Relaxed structures from a DFT study of gaseous MoH5; name: molybdenum pentahydride

They can include metastable forms and fragments. An ion may have rearranged or come apart. Learned potentials proposed many of the starting structures.

The neutral form of MoH5 (5 H and 1 Mo atoms, doublet), relaxed in ωB97X-D3(BJ):
6
pbc="F F F"
Mo 0.143 -0.174 0.224
H -0.893 -0.045 -1.044
H -1.336 -0.852 0.63
H 0.528 1.231 1.054
H 1.424 -1.263 -0.054
H 0.134 1.103 -0.81

The cation of MoH5 (5 H and 1 Mo atoms, charge +1, triplet), relaxed in ωB97X-D3(BJ):
6
pbc="F F F"
Mo 0.076 0.001 0.92
H -0.986 -0.324 -0.483
H -1.268 -0.873 0.115
H 0.858 1.281 -0.063
H 1.058 -1.033 0.097
H 0.262 0.948 -0.586

The anion of MoH5 (5 H and 1 Mo atoms, charge -1, triplet), relaxed in ωB97X-D3(BJ):
6
pbc="F F F"
Mo 0.106 0.026 0.235
H -0.596 -0.571 -1.227
H -1.348 -0.754 0.714
H 0.801 1.282 1.454
H 1.137 -1.254 -0.273
H -0.1 1.272 -0.903
